Relaxed crystal structures

Pu2Ir2Zn (Immm), relaxed in r2SCAN:
{"group": "Immm", "cell": {"a": 4.323, "b": 5.761, "c": 8.062}, "sites": [["Pu", "4i", 0, 0, 0.3043], ["Ir", "4g", 0, 0.2562, 0], ["Zn", "2b", 0, 0.5, 0.5]]}

Y2Ir2Zn (Immm), relaxed in r2SCAN:
{"group": "Immm", "cell": {"a": 4.122, "b": 5.834, "c": 8.288}, "sites": [["Y", "4i", 0, 0, 0.2969], ["Ir", "4g", 0, 0.2692, 0], ["Zn", "2b", 0, 0.5, 0.5]]}

AgTi3Se6 (R-3), relaxed in r2SCAN:
{"group": "R-3", "cell": {"a": 6.228, "c": 19.935}, "sites": [["Ag", "3a", 0, 0, 0], ["Ti", "3b", 0, 0, 0.5], ["Ti", "6c", 0, 0, 0.1654], ["Se", "18f", 0.001, 0.3406, 0.9095]]}
